Relaxed structures: amorphous Si67Ta33 oxide

A learned potential made each cell by melting and quenching, and set its density. DFT then relaxed only the atoms.

A cell of the glass (O54Si17Ta8), relaxed in r2SCAN:
79
Lattice="10.766 0 0 0 10.766 0 0 0 10.766" pbc="T T T"
O 9.522 5.589 0.075
O 5.46 4.588 0.261
O 4.642 2.087 0.512
O 2.373 8.876 0.617
O 7.083 1.147 0.913
O 5.062 9.099 0.931
Ta 6.506 2.999 1.046
Ta 9.935 4.03 1.1
Si 4.782 5.867 1.09
Si 2.416 4.381 1.237
O 0.408 10.72 1.242
O 0.899 4.864 1.294
O 7.868 7.193 1.278
O 8.016 3.972 1.574
O 3.391 5.535 1.817
Ta 1.959 9.685 2.233
O 2.695 0.645 2.277
O 2.596 3.154 2.288
O 5.779 6.173 2.291
Si 5.123 9.345 2.541
Si 7.066 7.08 2.692
O 5.871 2.738 2.83
O 10.231 3.085 2.758
O 5.417 0.092 2.972
O 3.589 9.002 3.048
O 6.368 8.476 3.147
O 0.549 9.065 3.394
Ta 2.431 1.935 3.709
Si 5.629 1.454 3.774
O 7.886 6.444 3.954
Si 10.383 3.369 4.341
O 1.253 0.524 4.395
O 4.152 1.784 4.501
O 9.359 10.68 4.497
Si 0.125 10.127 4.577
O 6.975 1.293 4.657
O 1.203 3.115 4.659
O 9.894 4.867 4.658
Si 8.475 1.087 5.233
O 9.388 2.409 5.171
Si 8.894 6.013 5.185
O 9.866 7.266 5.481
O 0.366 9.431 6.018
O 1.658 7.151 6.458
Si 0.209 7.882 6.469
O 8.237 5.502 6.616
O 4.124 8.045 6.614
O 8.258 0.777 6.801
O 6.225 9.846 6.777
O 6.602 7.303 6.941
Si 5.547 8.461 7.271
Si 2.924 7.312 7.448
Si 7.418 10.497 7.686
Si 7.258 6.103 7.79
O 3.382 5.809 7.971
O 10.467 7.778 7.989
O 8.471 9.38 8.179
O 6.039 5.106 8.261
O 4.253 3.01 8.547
O 2.683 8.159 8.799
O 5.364 8.558 8.874
Si 9.834 8.927 8.928
O 6.687 0.439 8.951
Ta 4.42 4.816 9.165
O 7.832 6.604 9.224
O 0.188 10.087 9.155
O 3.853 10.694 9.616
Ta 3.596 1.789 9.865
O 7.187 2.821 9.934
O 8.99 0.669 9.996
O 1.734 1.595 9.97
Si 7.506 1.241 10.1
Ta 3.942 8.838 10.127
Ta 0.083 0.75 10.421
O 9.48 8.256 10.357
O 2.938 4.043 10.471
O 4.405 6.671 10.477
Si 8.635 6.903 10.627
O 10.289 2.68 10.726

A cell of the glass (O54Si17Ta8), relaxed in r2SCAN:
79
Lattice="10.766 0 0 0 10.766 0 0 0 10.766" pbc="T T T"
O 4.877 0.673 0.083
O 3.388 8.587 0.1
Si 3.61 1.714 0.243
O 7.293 1.404 0.736
O 9.334 3.062 0.653
O 4.141 3.184 0.721
Ta 9.105 4.927 0.69
O 9.693 0.388 0.984
O 7.322 5.33 0.99
O 5.221 6.953 1.091
O 1.25 9.957 1.09
Si 8.766 1.669 1.31
Si 2.436 8.868 1.379
Si 10.739 7.534 1.495
O 2.913 1.087 1.563
O 10.119 6.036 1.849
O 1.583 7.51 1.76
Si 6.108 5.933 1.941
Si 10.68 10.285 1.945
Si 4.143 3.581 2.309
O 10.101 8.795 2.333
O 5.292 4.695 2.52
O 3.362 9.412 2.577
O 2.705 4.144 2.78
O 8.828 1.968 2.906
Ta 3.898 0.438 3.142
O 6.812 6.712 3.141
O 4.563 2.27 3.186
O 0.12 0.436 3.289
O 0.435 3.139 3.421
Si 10.244 1.884 3.734
O 5.495 10.517 3.905
Ta 1.679 4.255 4.434
O 2.798 0.493 4.632
Si 7.131 6.889 4.711
O 0.478 5.677 4.922
O 8.618 6.284 4.922
O 3.517 4.942 5.025
O 7.101 8.504 4.974
O 9.919 2.06 5.293
O 10.375 8.155 5.498
O 5.98 6.231 5.637
Si 10.048 6.559 5.637
Ta 6.001 9.85 5.689
O 1.818 3.182 5.885
O 4.195 9.486 6.034
O 6.457 0.936 6.096
Si 2.904 10.496 6.083
O 1.586 9.631 6.28
Ta 4.674 4.99 6.422
O 9.881 10.627 6.479
Si 0.04 9.304 6.552
Si 10.047 1.445 6.772
O 6.473 3.934 6.783
O 3.151 0.842 7.186
O 4.085 3.334 7.231
O 9.891 6.238 7.206
Ta 6.878 2.248 7.336
O 8.712 2.039 7.525
O 3.614 6.054 7.541
O 6.52 9.333 7.473
O 0.559 1.826 7.662
Ta 2.389 2.521 7.852
O 10.618 8.803 8.065
O 2.076 4.24 8.675
Si 2.557 5.78 8.802
O 1.226 6.661 8.874
Ta 10.087 7.204 8.888
O 8.185 7.847 8.965
Si 6.84 8.735 8.955
O 6.356 1.775 9.061
O 5.532 7.879 9.434
O 2.797 1.844 9.63
O 9.455 5.399 9.779
O 6.969 10.055 9.932
O 3.559 6.109 10.046
Si 6.391 0.733 10.334
Si 4.431 7.389 10.515
O 10.346 7.763 10.724

A cell of the glass (O54Si17Ta8), relaxed in r2SCAN:
79
Lattice="10.766 0 0 0 10.766 0 0 0 10.766" pbc="T T T"
Si 9.37 10.601 0.132
O 8.645 1.27 0.248
O 10.695 2.981 0.639
Si 9.095 2.761 0.735
O 4.446 0.607 0.77
O 2.472 3.595 0.825
O 4.316 6.683 0.919
Ta 2.548 7.409 0.977
Ta 6.085 6.069 1.055
O 3.395 9.07 1.308
O 9.836 10.229 1.63
O 0.977 8.286 1.831
O 1.777 0.428 2.033
Si 2.868 4.462 2.14
O 2.144 5.907 2.078
O 7.312 5.197 2.214
O 8.576 2.945 2.255
O 4.526 4.497 2.356
Ta 3.717 10.66 2.397
O 6.359 7.61 2.58
Ta 0.588 9.929 2.688
Si 7.745 3.99 3.189
O 5.026 9.813 3.445
O 4.143 1.546 3.499
O 2.603 3.738 3.56
O 6.383 3.351 3.834
O 2.345 9.632 3.816
Ta 4.463 3.3 4.004
Ta 6.622 8.748 3.971
O 7.76 10.312 3.974
O 10.378 10.338 4.297
O 8.714 4.508 4.356
O 8.062 7.733 4.763
Si 8.957 10.637 5.065
O 3.612 7.849 5.35
Si 2.512 9.042 5.3
O 10.603 5.976 5.532
O 8.94 1.384 5.679
O 4.289 3.952 5.826
Si 9.304 5.002 5.768
O 1.141 8.334 5.786
O 6.016 8.477 5.913
O 3.062 10.287 6.223
O 8.693 9.69 6.347
O 9.816 3.693 6.586
O 8.214 5.877 6.609
Si 0.428 7.091 6.554
Si 4.675 7.816 6.576
Ta 8.176 7.852 6.696
O 5.02 6.295 6.926
Si 9.345 2.209 7.033
Si 4.59 4.763 7.223
O 9.947 7.69 7.389
O 1.464 6.373 7.549
O 10.581 1.421 7.769
Si 3.287 10.11 7.837
O 5.841 4.01 7.909
O 4.014 8.622 7.855
O 8.091 2.434 8.059
O 3.378 4.85 8.311
O 7.18 8.203 8.31
O 1.794 10.37 8.401
O 4.212 0.334 8.727
Si 2.056 5.642 8.845
Si 0.775 0.767 8.906
Ta 6.879 3.3 9.32
O 1.609 1.958 9.641
O 1.097 4.54 9.55
Si 7.118 8.688 9.848
O 6.014 1.763 9.881
O 2.234 6.846 9.961
O 10.672 10.735 9.986
Si 5.131 0.399 10.076
O 5.953 9.782 10.108
O 8.475 9.429 10.291
O 8.395 3.742 10.43
Si 1.272 3.261 10.547
O 6.049 4.701 10.503
O 6.932 7.345 10.73

A cell of the glass (O54Si17Ta8), relaxed in r2SCAN:
79
Lattice="10.766 0 0 0 10.766 0 0 0 10.766" pbc="T T T"
O 8.614 1.351 0.007
O 10.625 3.728 -0.001
O 7.491 9.65 0.347
O 5.175 3.436 0.403
Ta 6.799 7.739 0.427
Si 6.494 4.34 0.589
O 3.708 1.183 0.844
O 6.208 5.895 0.759
Ta 4.094 10.083 0.899
O 10.553 8.444 1.05
O 2.532 9.097 1.028
Si 8.076 0.201 1.077
O 4.83 8.186 1.059
Ta 3.11 7.213 1.465
O 2.084 5.256 1.727
O 7.365 3.796 1.844
O 6.886 0.846 1.965
O 9.318 0.068 2.095
O 7.314 7.907 2.304
Si 0.263 8.387 2.601
O 4.775 10.282 2.656
O 1.548 7.408 2.812
O 3.904 6.434 3.008
O 0.675 9.873 3.126
Si 5.815 0.646 3.155
Si 10.331 0.262 3.33
O 5.073 2.074 3.284
Si 7.766 4.275 3.333
O 8.297 5.77 3.42
O 0.242 1.73 3.456
Si 8.227 7.372 3.502
O 9.767 7.879 3.47
O 9.021 3.348 3.718
Ta 2.484 5.339 3.774
O 0.848 4.289 3.894
Si 10.548 3.114 4.193
O 3.718 4.009 4.217
O 6.439 4.133 4.258
Si 5.119 3.214 4.415
O 6.395 0.256 4.617
O 9.516 0.004 4.707
O 7.616 7.827 4.915
O 2.474 5.998 5.568
O 10.459 2.956 5.812
O 5.238 2.479 5.867
Si 9.504 10.325 6.244
O 7.948 2.093 6.254
Ta 6.328 1.034 6.384
Si 7.579 8.192 6.468
O 10.52 9.137 6.562
O 7.944 9.836 6.596
Si 9.438 2.264 6.841
O 6.087 7.937 6.975
O 4.849 0.098 7.239
O 9.937 0.77 7.207
O 8.772 7.405 7.27
Ta 2.613 6.307 7.464
O 0.798 7.003 7.475
Si 10.287 7.95 7.643
O 4.536 5.836 7.728
O 3.512 7.967 7.974
Si 5.06 7.348 8.102
O 9.469 3.064 8.252
O 6.679 1.129 8.387
O 1.988 4.976 8.657
Si 5.174 0.608 8.767
O 4.291 1.905 9.193
O 10.235 8.475 9.18
O 5.893 7.594 9.469
O 4.918 10.261 9.93
Ta 9.095 3.014 10.063
O 7.572 4.084 10.13
O 0.23 6.283 10.451
O 2.986 6.412 10.548
Si 10.071 7.593 10.534
Ta 1.602 4.934 10.576
O 8.519 7.137 10.65
Si 3.954 2.487 10.664
O 2.591 3.31 10.653

A cell of the glass (O52Si16Ta8), relaxed in r2SCAN:
76
Lattice="10.6256 0 0 0 10.6256 0 0 0 10.6256" pbc="T T T"
O 6.903 4.574 0.013
Si 1.132 1.279 0.089
Si 8.383 3.915 0.091
O 2.06 10.586 0.195
Ta 8.479 0.627 0.357
O 3.285 4.682 0.561
O 10.334 1.028 0.799
O 8.184 2.456 0.766
Si 6.989 8.079 0.784
O 3.337 8.356 0.819
O 1.925 2.43 0.864
O 9.376 4.931 0.867
O 8.333 7.457 1.436
O 5.82 8.366 1.897
Ta 2.764 3.581 2.104
Si 4.238 8.648 2.154
O 8.221 10.618 2.197
Ta 9.62 6.208 2.302
O 0.802 6.432 2.472
O 3.996 10.21 2.529
O 3.894 2.242 2.848
O 1.101 3.508 3.04
O 3.138 5.056 3.267
O 3.69 7.711 3.351
Si 4.419 0.824 3.474
O 6.031 0.821 3.546
O 9.383 4.722 3.472
O 9.289 7.315 3.918
Ta 7.724 0.122 4.039
Ta 2.344 6.59 4.087
Si 0.094 4.094 4.154
O 1.205 8.141 4.457
O 9.494 9.966 4.666
O 3.852 0.603 4.967
O 0.786 5.302 5.027
O 8.077 1.645 5.064
O 10.332 2.878 5.111
Ta 10.11 8.308 5.203
O 6.933 9.384 5.161
O 2.824 6.25 5.88
Si 9.08 2.489 6.031
Si 3.66 0.301 6.532
O 8.702 7.879 6.509
O 8.337 3.785 6.642
Si 7.477 8.901 6.639
O 2.823 9.536 6.718
O 0.867 7.606 6.975
Ta 1.355 5.582 7.08
O 2.73 1.438 7.159
O 9.661 1.614 7.248
O 1.472 3.681 7.208
O 5.084 0.322 7.342
O 0.235 9.93 7.31
O 8.085 10.266 7.349
O 10.108 5.49 7.579
Si 1.555 8.963 7.555
O 6.355 8.599 7.766
Si 9.568 0.143 7.87
Si 8.728 4.711 7.925
Si 2.112 2.526 8.147
O 7.45 5.654 8.31
O 2.332 5.65 8.729
Ta 6.05 10.216 8.835
O 3.29 3.23 9.006
O 1.073 1.771 9.15
O 4.888 5.319 9.118
O 2.09 8.733 9.063
O 8.977 3.745 9.214
O 9.478 10.576 9.443
O 7.015 1.014 9.557
Si 3.445 4.749 9.567
Si 6.394 5.674 9.559
O 4.436 9.934 9.758
O 6.357 7.107 10.285
Si 2.965 9.396 10.263
O 7.255 9.473 10.576

A cell of the glass (O52Si16Ta8), relaxed in r2SCAN:
76
Lattice="10.6256 0 0 0 10.6256 0 0 0 10.6256" pbc="T T T"
O 7.056 1.415 0.417
O 2.679 4.591 0.599
O 8.457 5.99 0.85
Si 6.77 2.873 0.984
O 3.841 9.45 1.017
Si 9.94 9.118 1.076
O 0.893 9.543 1.058
Si 0.549 6.652 1.518
O 8.901 10.296 1.513
O 8.074 3.531 1.7
O 2 7.258 1.903
O 10.052 7.73 1.973
O 5.584 2.928 2.144
Si 8.04 5.114 2.106
Ta 2.482 9.114 2.164
Ta 2.291 4.322 2.302
O 0.661 5.252 2.391
O 6.468 5.392 2.556
O 1.889 2.565 2.836
Si 5.458 4.236 3.095
O 3.918 4.751 3.188
O 2 10.577 3.298
O 8.944 5.404 3.409
O 3.688 8.34 3.482
Si 1.78 1.381 3.987
O 0.353 1.459 4.742
O 5.939 3.966 4.653
Si 9.447 5.073 4.903
Si 3.996 7.739 4.922
O 3.006 1.647 5.021
O 9.392 3.482 5.11
O 5.357 6.799 5.095
O 0.29 5.661 5.263
O 2.773 6.741 5.325
Si 9.997 2.165 5.833
Ta 6.381 5.4 5.775
O 8.229 5.713 5.818
O 4.321 9.014 5.84
Si 1.354 6.587 6.097
O 0.745 8.066 6.244
O 8.761 1.225 6.289
O 6.789 10.041 6.423
Si 3.177 1.259 6.588
O 9.241 9.359 6.831
Si 5.254 9.824 6.879
O 2.094 0.103 6.966
O 4.65 0.707 6.959
O 0.205 2.647 7.113
Si 8.191 10.544 7.067
O 5.862 4.925 7.422
O 2.8 2.543 7.498
Si 10.403 8.477 7.489
O 1.676 5.968 7.552
O 9.862 7.119 8.128
O 5.205 8.905 8.217
Si 1.342 2.602 8.262
O 0.622 9.311 8.583
Si 1.754 10.444 8.551
O 8.001 0.168 8.67
O 7.28 6.429 8.932
O 3.905 5.079 8.958
O 1.176 1.229 9.128
O 9.224 4.5 9.122
O 1.317 3.892 9.184
Ta 2.165 5.617 9.345
O 3.108 10.017 9.286
Ta 5.751 5.417 9.416
Ta 9.065 6.15 9.593
O 2.881 7.409 9.7
Ta 4.343 8.645 9.916
O 9.108 8.764 10.317
O 6.244 3.924 10.45
O 5.195 6.875 10.408
O 0.474 6.278 10.545
Ta 7.743 10.298 10.503
O 6.207 9.37 10.602
